Relaxed surfaces of W17InAs2 (P4/mmm)

Miller indices refer to the conventional cell with roughly a = 3.2 Å, c = 33.9 Å. A slab's termination, or an adsorbate's site, needn't be the most stable one. Unless it was free, the lattice is the bulk crystal's, which may come from another functional.

A (001) slab (2 As, 1 In and 17 W atoms), relaxed in r2SCAN with the first 15 atoms held:
20
Lattice="3.1735 0 0 0 3.1735 0 0 0 45.7143" pbc="T T F"
W 0 0 11.905
W 1.587 1.587 13.473
W 0 0 15.061
W 1.587 1.587 16.639
W 0 0 18.225
W 1.587 1.587 19.806
W 0 0 21.389
W 1.587 1.587 22.972
W 0 0 24.552
W 1.587 1.587 26.139
W 0 0 27.716
W 1.587 1.587 29.305
W 0 0 30.873
W 1.587 1.587 32.446
W 0 0 34.005
As 1.587 1.587 7.411
W 0 0 8.785
W 1.587 1.587 10.329
As 1.587 1.587 35.439
In 1.587 1.587 38.314

A (112) slab (10 As, 5 In and 85 W atoms), relaxed in r2SCAN with the first 41 atoms held:
100
Lattice="4.488 0 0 0 34.2066 0 0 0 27.7022" pbc="T T F"
W 2.244 0.392 11.642
W 0 1.958 11.849
As 0 18.837 11.819
W 2.244 20.227 12.003
W 2.244 3.531 12.057
W 0 21.773 12.208
W 0 5.095 12.264
W 2.244 23.333 12.414
W 2.244 6.67 12.472
W 0 24.887 12.62
W 0 8.224 12.678
W 2.244 26.462 12.828
W 2.244 9.784 12.885
W 0 28.026 13.035
W 0 11.329 13.089
W 2.244 29.599 13.243
As 2.244 12.72 13.273
W 0 31.165 13.451
In 2.244 15.631 13.658
W 2.244 32.735 13.658
W 0 0.097 13.866
As 2.244 18.543 14.044
W 2.244 1.664 14.073
W 0 19.933 14.228
W 0 3.237 14.282
W 2.244 21.478 14.432
W 2.244 4.801 14.489
W 0 23.038 14.639
W 0 6.375 14.697
W 2.244 24.593 14.844
W 2.244 7.93 14.903
W 0 9.49 15.109
W 0 26.167 15.053
W 2.244 11.035 15.314
W 2.244 27.731 15.26
As 0 12.426 15.498
W 0 29.304 15.468
W 2.244 30.871 15.675
In 0 15.337 15.883
W 0 32.44 15.883
W 2.244 34.009 16.091
As 0 20.305 6.726
W 2.244 21.113 7.584
W 0 22.62 7.828
W 2.244 24.079 8.056
W 0 25.59 8.258
W 2.244 27.139 8.457
W 0 28.672 8.677
W 2.244 30.222 8.877
W 0 31.775 9.082
W 2.244 33.33 9.288
As 2.244 19.277 9.435
W 0 0.684 9.497
W 2.244 2.241 9.705
W 0 20.625 9.738
W 0 3.803 9.918
W 2.244 22.126 9.955
W 2.244 5.349 10.106
W 0 23.716 10.212
W 0 6.914 10.312
W 2.244 25.236 10.416
W 2.244 8.436 10.516
As 0 12.531 10.479
W 0 26.811 10.612
W 0 9.916 10.693
W 2.244 28.353 10.82
W 2.244 11.441 10.955
W 0 29.924 11.027
W 2.244 31.478 11.229
W 0 33.041 11.434
In 0 15.79 11.686
W 0 1.349 16.293
W 2.244 19.87 16.389
W 2.244 2.915 16.499
W 0 21.389 16.644
W 0 4.464 16.71
As 0 18.76 16.776
W 2.244 22.859 16.822
W 2.244 6.032 16.909
W 0 24.366 17.012
W 0 7.57 17.12
W 2.244 25.923 17.225
W 2.244 9.128 17.342
W 0 27.462 17.402
W 0 10.67 17.588
W 2.244 29.02 17.615
In 2.244 16.602 17.661
As 2.244 12.052 17.794
W 0 30.579 17.815
W 2.244 32.144 18.025
W 0 33.705 18.231
W 2.244 1.052 18.444
W 0 2.605 18.643
W 2.244 4.137 18.866
In 0 13.732 18.881
W 0 5.692 19.065
W 2.244 7.198 19.268
W 0 8.662 19.487
W 2.244 10.192 19.661
As 0 11.109 20.436

A (112) slab (10 As, 5 In and 85 W atoms), relaxed in r2SCAN with the first 42 atoms held:
100
Lattice="4.488 0 0 0 34.2066 0 0 0 27.3169" pbc="T T F"
In 0 15.926 11.434
W 0 33.029 11.434
W 2.244 0.392 11.642
W 0 1.958 11.849
As 0 18.837 11.819
W 2.244 20.227 12.003
W 2.244 3.531 12.057
W 0 21.773 12.208
W 0 5.095 12.264
W 2.244 23.333 12.414
W 2.244 6.67 12.472
W 0 24.887 12.62
W 0 8.224 12.678
W 2.244 26.462 12.828
W 2.244 9.784 12.885
W 0 28.026 13.035
W 0 11.329 13.089
W 2.244 29.599 13.243
As 2.244 12.72 13.273
W 0 31.165 13.451
In 2.244 15.631 13.658
W 2.244 32.735 13.658
W 0 0.097 13.866
As 2.244 18.543 14.044
W 2.244 1.664 14.073
W 0 19.933 14.228
W 0 3.237 14.282
W 2.244 21.478 14.432
W 2.244 4.801 14.489
W 0 23.038 14.639
W 0 6.375 14.697
W 2.244 24.593 14.844
W 2.244 7.93 14.903
W 0 9.49 15.109
W 0 26.167 15.053
W 2.244 11.035 15.314
W 2.244 27.731 15.26
As 0 12.426 15.498
W 0 29.304 15.468
W 2.244 30.871 15.675
In 0 15.337 15.883
W 0 32.44 15.883
As 0 20.262 6.778
W 2.244 21.083 7.619
W 0 22.604 7.836
W 2.244 24.066 8.054
W 0 25.579 8.256
W 2.244 27.136 8.455
W 0 28.668 8.676
W 2.244 30.22 8.876
W 0 31.773 9.083
W 2.244 33.334 9.29
W 0 0.689 9.502
In 2.244 16.377 9.548
As 2.244 19.236 9.461
W 2.244 2.245 9.702
W 0 20.614 9.743
W 0 3.803 9.915
W 2.244 22.146 9.967
W 2.244 5.342 10.096
W 0 23.714 10.213
W 0 6.9 10.306
W 2.244 25.239 10.414
W 2.244 8.416 10.502
As 0 12.496 10.456
W 0 26.809 10.608
W 0 9.891 10.685
W 2.244 28.355 10.818
W 2.244 11.419 10.941
W 0 29.921 11.025
W 2.244 31.475 11.228
W 2.244 33.994 16.089
W 0 1.342 16.292
W 2.244 19.844 16.376
W 2.244 2.908 16.499
W 0 21.371 16.632
W 0 4.454 16.709
W 2.244 22.846 16.815
W 2.244 6.023 16.903
As 0 18.766 16.861
W 0 24.362 17.01
W 0 7.548 17.104
W 2.244 25.92 17.221
W 2.244 9.117 17.35
W 0 27.46 17.402
W 0 10.648 17.574
W 2.244 29.017 17.615
In 2.244 14.885 17.769
W 0 30.574 17.815
As 2.244 12.027 17.856
W 2.244 32.135 18.027
W 0 33.696 18.234
W 2.244 1.042 18.441
W 0 2.594 18.641
W 2.244 4.127 18.862
W 0 5.684 19.061
W 2.244 7.197 19.263
W 0 8.659 19.481
W 2.244 10.179 19.698
As 0 11.001 20.539

A (111) slab (10 As, 5 In and 85 W atoms), relaxed in r2SCAN with the first 37 atoms held:
100
Lattice="4.488 0 0 2.244 33.9851 0 0 0 25.7415" pbc="T T F"
W 4.488 4.295 10.848
W 2.244 5.869 10.953
W 4.488 7.454 11.057
W 2.244 9.019 11.161
W 4.488 10.589 11.265
W 2.244 12.144 11.368
As 4.488 13.544 11.46
In 4.488 16.474 11.654
As 4.488 19.404 11.848
W 2.244 20.804 11.941
W 4.488 22.359 12.044
W 2.244 23.929 12.148
W 4.488 25.494 12.251
W 2.244 27.079 12.356
W 4.488 28.653 12.46
W 2.244 30.236 12.565
W 4.488 31.813 12.669
W 2.244 33.392 12.774
W 2.244 0.987 12.878
W 4.488 2.564 12.983
W 2.244 4.147 13.087
W 4.488 5.721 13.192
W 2.244 7.306 13.296
W 4.488 8.87 13.4
W 2.244 10.441 13.504
W 4.488 11.996 13.607
As 2.244 13.396 13.699
In 2.244 16.326 13.893
As 2.244 19.256 14.087
W 4.488 20.656 14.18
W 2.244 22.211 14.283
W 4.488 23.781 14.387
W 2.244 25.346 14.49
W 4.488 26.931 14.595
W 2.244 28.505 14.699
W 4.488 30.088 14.804
W 2.244 31.665 14.908
As 4.488 20.499 6.71
W 2.244 21.367 7.505
W 4.488 22.898 7.629
W 2.244 24.375 7.755
W 4.488 25.899 7.855
W 2.244 27.467 7.951
W 4.488 29.012 8.069
W 2.244 30.574 8.167
W 4.488 32.136 8.271
W 2.244 33.702 8.374
W 2.244 1.287 8.481
W 4.488 2.853 8.585
W 2.244 4.425 8.697
As 2.244 13.147 8.657
W 4.488 5.98 8.782
W 2.244 7.553 8.887
W 4.488 9.086 8.989
W 2.244 10.573 9.071
W 4.488 12.114 9.226
As 2.244 19.648 9.459
W 4.488 21.045 9.653
In 2.244 16.752 9.767
W 2.244 22.58 9.781
W 4.488 24.165 9.928
W 2.244 25.7 10.026
W 4.488 27.28 10.12
W 2.244 28.836 10.227
W 4.488 30.415 10.331
W 2.244 31.981 10.431
W 4.488 33.555 10.534
W 4.488 1.142 10.639
W 2.244 2.713 10.747
W 4.488 33.234 15.013
W 4.488 0.821 15.116
W 2.244 2.388 15.217
W 4.488 3.964 15.32
W 2.244 5.528 15.43
W 4.488 7.102 15.525
W 2.244 8.656 15.635
W 4.488 10.221 15.755
W 2.244 11.788 15.91
As 4.488 13.138 16.032
In 4.488 16.826 15.989
W 2.244 20.712 16.327
W 4.488 22.249 16.481
W 2.244 23.731 16.571
W 4.488 25.253 16.665
W 2.244 26.824 16.775
As 4.488 19.64 16.876
W 4.488 28.37 16.852
W 2.244 29.941 16.964
In 2.244 14.821 17.092
W 4.488 31.509 17.063
W 2.244 33.083 17.172
W 2.244 0.669 17.273
W 4.488 2.233 17.381
W 2.244 3.795 17.478
W 4.488 5.336 17.602
W 2.244 6.902 17.699
W 4.488 8.416 17.802
W 2.244 9.891 17.924
W 4.488 11.422 18.015
As 2.244 12.377 18.764

A (113) slab (10 As, 5 In and 85 W atoms), relaxed in r2SCAN with the first 55 atoms held:
100
Lattice="4.488 0 0 2.244 34.5727 0 0 0 29.0035" pbc="T T F"
W 2.244 6.016 11.641
W 4.488 29.285 11.685
As 4.488 18.201 11.772
W 4.488 7.554 11.946
W 2.244 19.576 12.045
W 2.244 30.835 11.993
W 2.244 9.098 12.253
W 4.488 21.105 12.349
W 4.488 32.388 12.301
W 4.488 10.627 12.556
W 2.244 33.941 12.609
W 2.244 22.649 12.655
As 2.244 12.003 12.829
W 2.244 0.918 12.917
W 4.488 24.187 12.96
W 4.488 2.474 13.226
W 2.244 25.745 13.27
In 2.244 14.883 13.401
W 2.244 4.022 13.533
W 4.488 27.292 13.577
W 4.488 5.579 13.842
W 2.244 28.848 13.886
As 2.244 17.764 13.973
W 2.244 7.117 14.147
W 4.488 19.139 14.246
W 4.488 30.398 14.194
W 4.488 8.661 14.454
W 2.244 20.668 14.55
W 2.244 31.951 14.502
W 2.244 10.19 14.757
W 4.488 33.504 14.81
W 4.488 22.212 14.856
As 4.488 11.566 15.03
W 4.488 0.481 15.118
W 2.244 23.75 15.161
W 2.244 2.037 15.427
W 4.488 25.308 15.471
In 4.488 14.446 15.602
W 4.488 3.585 15.734
W 2.244 26.855 15.778
W 2.244 5.143 16.043
W 4.488 28.411 16.087
As 4.488 17.327 16.174
W 4.488 6.681 16.348
W 2.244 18.702 16.447
W 2.244 29.961 16.395
W 2.244 8.224 16.655
W 4.488 31.514 16.703
W 4.488 20.231 16.751
W 4.488 9.753 16.958
W 2.244 33.067 17.011
W 2.244 21.775 17.057
As 2.244 11.129 17.231
W 2.244 0.044 17.319
W 4.488 23.313 17.362
As 4.488 19.964 6.82
W 2.244 20.735 7.706
W 4.488 22.23 8.037
W 2.244 23.667 8.353
W 4.488 25.163 8.647
W 2.244 26.691 8.945
W 4.488 28.204 9.26
As 2.244 18.77 9.434
W 2.244 29.737 9.562
W 4.488 20.092 9.812
W 4.488 31.275 9.876
W 2.244 21.592 10.128
W 2.244 32.82 10.184
W 4.488 23.156 10.481
W 4.488 34.373 10.498
W 4.488 1.35 10.803
W 2.244 24.669 10.782
W 2.244 2.916 11.111
W 4.488 26.223 11.074
W 4.488 4.448 11.402
In 4.488 15.323 11.425
W 2.244 27.751 11.382
In 2.244 14.013 17.472
W 4.488 1.578 17.622
W 2.244 24.883 17.602
W 2.244 3.112 17.931
W 4.488 26.415 17.892
W 4.488 4.66 18.224
W 2.244 27.982 18.203
W 2.244 6.183 18.524
W 4.488 29.531 18.506
W 2.244 31.084 18.82
W 4.488 7.729 18.86
W 4.488 32.63 19.127
W 2.244 9.272 19.179
W 2.244 34.167 19.443
As 4.488 10.639 19.517
In 4.488 13.559 19.466
W 2.244 1.132 19.743
W 4.488 2.648 20.058
W 2.244 4.183 20.358
W 4.488 5.686 20.653
W 2.244 7.13 20.955
W 4.488 8.65 21.248
As 2.244 9.437 22.108

A (110) slab (10 As, 5 In and 85 W atoms), relaxed in r2SCAN:
100
Lattice="4.488 0 0 0 33.911 0 0 0 23.7159" pbc="T T F"
As 0 13.287 6.766
As 0 20.624 6.766
W 2.244 0 7.422
W 0 1.559 7.427
W 2.244 3.113 7.425
W 0 4.671 7.437
W 2.244 6.212 7.421
W 0 7.775 7.434
W 2.244 9.296 7.443
W 0 10.778 7.421
W 0 23.133 7.421
W 2.244 24.615 7.443
W 0 26.136 7.434
W 2.244 27.699 7.421
W 0 29.24 7.437
W 2.244 30.797 7.425
W 0 32.352 7.427
W 2.244 12.321 7.45
W 2.244 21.59 7.45
In 0 16.955 7.944
As 2.244 13.932 9.534
As 2.244 19.979 9.534
W 0 0 9.602
W 2.244 1.559 9.603
W 0 3.114 9.606
W 2.244 4.682 9.608
W 0 6.238 9.605
W 2.244 7.813 9.621
W 0 9.359 9.626
W 2.244 10.942 9.606
W 0 12.509 9.556
W 0 21.401 9.556
W 2.244 22.969 9.606
W 0 24.552 9.626
W 2.244 26.098 9.621
W 0 27.673 9.605
W 2.244 29.229 9.608
W 0 30.797 9.606
W 2.244 32.352 9.603
In 2.244 16.955 10.01
W 2.244 0 11.858
W 0 1.562 11.858
W 2.244 3.119 11.858
W 0 4.688 11.858
W 2.244 6.243 11.858
W 0 7.828 11.858
W 2.244 9.396 11.858
W 0 10.987 11.858
W 2.244 12.551 11.858
As 0 13.883 11.858
In 0 16.955 11.858
As 0 20.028 11.858
W 2.244 21.36 11.858
W 0 22.924 11.858
W 2.244 24.515 11.858
W 0 26.083 11.858
W 2.244 27.668 11.858
W 0 29.223 11.858
W 2.244 30.792 11.858
W 0 32.349 11.858
In 2.244 16.955 13.706
W 0 0 14.114
W 2.244 1.559 14.113
W 0 3.114 14.11
W 2.244 4.682 14.108
W 0 6.238 14.111
W 2.244 7.813 14.095
W 0 9.359 14.09
W 2.244 10.942 14.11
W 2.244 22.969 14.11
W 0 24.552 14.09
W 2.244 26.098 14.095
W 0 27.673 14.111
W 2.244 29.229 14.108
W 0 30.797 14.11
W 2.244 32.352 14.113
W 0 12.509 14.16
As 2.244 13.932 14.182
As 2.244 19.979 14.182
W 0 21.401 14.16
In 0 16.955 15.772
W 2.244 0 16.294
W 0 1.559 16.289
W 2.244 3.113 16.291
W 0 4.671 16.279
W 2.244 6.212 16.295
W 0 7.775 16.282
W 2.244 9.296 16.273
W 0 10.778 16.295
W 2.244 12.321 16.265
W 2.244 21.59 16.265
W 0 23.133 16.295
W 2.244 24.615 16.273
W 0 26.136 16.282
W 2.244 27.699 16.295
W 0 29.24 16.279
W 2.244 30.797 16.291
W 0 32.352 16.289
As 0 13.287 16.95
As 0 20.624 16.95

A (103) slab (8 As, 4 In and 68 W atoms), relaxed in r2SCAN with the first 30 atoms held:
80
Lattice="3.1735 0 0 0 35.222 0 0 0 26.8453" pbc="T T F"
As 1.587 12.21 11.226
W 1.587 24.599 11.408
W 0 7.415 11.528
W 0 19.644 11.665
W 1.587 2.429 11.776
In 1.587 15.038 12.02
W 0 32.649 12.02
W 1.587 27.647 12.263
W 0 10.431 12.374
W 0 22.66 12.511
W 1.587 5.477 12.631
As 1.587 17.865 12.813
W 0 0.472 12.875
W 1.587 30.696 13.119
W 0 25.699 13.365
W 1.587 8.501 13.481
W 1.587 20.716 13.614
W 0 3.519 13.73
W 1.587 33.744 13.975
W 0 28.745 14.22
As 1.587 11.353 14.281
W 1.587 23.741 14.463
W 0 6.557 14.583
W 0 18.787 14.72
W 1.587 1.571 14.831
In 1.587 14.18 15.075
W 0 31.791 15.075
W 1.587 26.789 15.319
W 0 9.573 15.43
W 0 21.802 15.567
W 1.587 9.987 7.504
As 1.587 12.548 7.625
W 1.587 22.48 7.623
W 0 5.154 7.815
W 1.587 0.177 8.071
W 0 30.426 8.306
W 0 8.208 8.472
W 0 20.769 8.527
W 1.587 25.544 8.521
W 1.587 3.319 8.724
In 1.587 15.101 8.959
W 0 33.559 8.969
W 0 11.224 9.245
W 1.587 28.587 9.207
W 0 23.634 9.419
W 1.587 6.302 9.583
As 1.587 18.908 9.666
W 0 1.338 9.806
W 1.587 31.577 10.054
W 0 26.603 10.294
W 1.587 9.326 10.429
W 1.587 21.601 10.547
W 0 4.362 10.691
W 1.587 34.604 10.939
W 0 29.612 11.178
W 1.587 4.601 15.67
As 1.587 17.02 15.895
W 0 34.831 15.913
W 1.587 29.84 16.151
W 0 24.865 16.397
W 1.587 7.577 16.51
W 1.587 19.887 16.716
W 0 2.625 16.795
W 1.587 32.868 17.041
W 0 27.886 17.288
W 1.587 22.915 17.528
As 1.587 10.105 17.566
W 0 5.591 17.679
W 0 17.987 17.702
W 1.587 0.649 17.878
W 0 30.885 18.126
In 1.587 15.337 18.196
W 0 8.188 18.401
W 1.587 25.911 18.368
W 0 21.022 18.54
W 1.587 3.744 18.572
W 0 34.029 18.778
W 1.587 29.048 19.026
W 0 24.08 19.274
As 1.587 19.117 19.459

A (104) slab (8 As, 4 In and 68 W atoms), relaxed in r2SCAN with the first 31 atoms held:
80
Lattice="3.1735 0 0 0 36.2089 0 0 0 26.5031" pbc="T T F"
W 0 5.544 11.151
As 1.587 10.348 11.255
W 1.587 19.734 11.38
W 0 24.72 11.552
W 1.587 29.72 11.73
W 0 34.721 11.908
W 1.587 3.52 12.088
W 0 8.478 12.249
In 1.587 13.098 12.285
W 0 17.718 12.32
W 1.587 22.677 12.482
W 0 27.684 12.662
W 1.587 32.685 12.84
W 0 1.476 13.017
W 1.587 6.462 13.189
As 1.587 15.848 13.314
W 0 20.652 13.418
W 1.587 25.642 13.591
W 0 30.646 13.771
W 1.587 35.651 13.95
W 0 4.432 14.123
As 1.587 9.235 14.227
W 1.587 18.622 14.352
W 0 23.608 14.525
W 1.587 28.608 14.702
W 0 33.609 14.88
W 1.587 2.407 15.06
W 0 7.365 15.221
In 1.587 11.986 15.257
W 0 16.606 15.292
W 1.587 21.564 15.454
As 1.587 18.813 7.244
As 1.587 8.547 7.505
W 0 22.972 7.653
W 1.587 27.828 7.843
W 0 32.808 8.024
W 1.587 1.573 8.2
W 0 6.573 8.327
W 1.587 21.063 8.402
W 0 25.928 8.588
W 1.587 30.899 8.77
W 0 35.872 8.946
W 1.587 4.594 9.129
In 1.587 12.212 9.108
W 0 18.909 9.324
W 0 9.532 9.367
W 1.587 23.861 9.527
W 0 28.826 9.678
W 1.587 33.814 9.858
W 0 2.578 10.033
W 1.587 7.549 10.188
As 1.587 17.063 10.289
W 0 21.789 10.469
W 1.587 26.773 10.641
W 0 31.76 10.815
W 1.587 0.543 11.001
W 0 26.569 15.623
W 1.587 31.564 15.793
W 0 0.335 15.975
W 1.587 5.311 16.164
As 1.587 14.77 16.432
W 0 19.594 16.368
W 1.587 24.514 16.569
W 0 29.507 16.756
W 1.587 34.49 16.928
W 0 3.226 17.101
As 1.587 7.99 17.337
W 1.587 17.66 17.386
W 0 22.487 17.514
W 1.587 27.429 17.664
W 0 32.424 17.844
W 1.587 1.172 18.016
In 1.587 10.785 17.986
W 0 15.896 18.131
W 0 5.992 18.188
W 1.587 20.552 18.244
W 0 25.508 18.411
W 1.587 30.513 18.582
W 0 35.472 18.768
W 1.587 4.174 18.989

A (102) slab (8 As, 4 In and 68 W atoms), relaxed in r2SCAN with the first 29 atoms held:
80
Lattice="3.1735 0 0 0 34.4998 0 0 0 27.424" pbc="T T F"
As 1.587 12.904 11.612
W 0 5.052 11.757
W 1.587 31.484 11.861
W 0 23.426 11.967
In 1.587 15.79 12.152
W 0 8.154 12.337
W 1.587 0.096 12.444
W 0 26.529 12.548
As 1.587 18.677 12.693
W 0 11.233 12.914
W 1.587 3.209 13.026
W 0 29.639 13.13
W 1.587 21.588 13.237
W 1.587 6.321 13.609
W 0 32.748 13.712
W 1.587 24.676 13.815
W 1.587 9.409 14.187
W 0 1.358 14.294
W 1.587 27.788 14.398
W 0 19.764 14.51
As 1.587 12.32 14.731
W 0 4.468 14.876
W 1.587 30.9 14.98
W 0 22.843 15.087
In 1.587 15.207 15.272
W 0 7.57 15.457
W 1.587 34.012 15.563
W 0 25.945 15.667
As 1.587 18.093 15.812
W 1.587 7.388 7.535
W 0 33.837 7.689
As 1.587 12.683 7.823
W 1.587 10.176 7.98
W 0 2.532 8.243
W 0 21.531 8.307
W 1.587 28.916 8.373
W 0 5.623 8.632
W 1.587 32.109 8.739
W 0 24.032 8.884
In 1.587 15.004 9.23
W 1.587 0.691 9.303
W 0 8.653 9.27
As 1.587 19.622 9.325
W 0 27.173 9.435
W 0 11.764 9.722
W 1.587 3.771 9.884
W 0 30.233 9.997
W 1.587 22.248 10.152
W 1.587 6.847 10.52
W 0 33.324 10.614
W 1.587 25.291 10.681
W 1.587 9.987 11.069
W 0 1.938 11.223
W 1.587 28.376 11.305
W 0 20.318 11.364
W 1.587 2.628 16.123
W 0 10.681 16.06
W 0 29.061 16.233
W 1.587 21.008 16.357
W 1.587 5.719 16.745
W 1.587 24.146 16.905
W 0 32.157 16.867
W 1.587 8.757 17.272
W 0 0.749 17.452
W 1.587 27.213 17.537
W 0 19.226 17.698
W 0 3.828 17.993
As 1.587 11.379 18.102
W 0 22.338 18.15
W 1.587 30.265 18.106
In 1.587 15.991 18.197
W 0 6.966 18.533
W 1.587 33.42 18.509
W 0 25.372 18.785
W 1.587 2.121 19.064
W 0 9.469 19.118
W 0 28.518 19.176
W 1.587 20.828 19.453
As 1.587 18.317 19.601
W 1.587 23.597 19.885
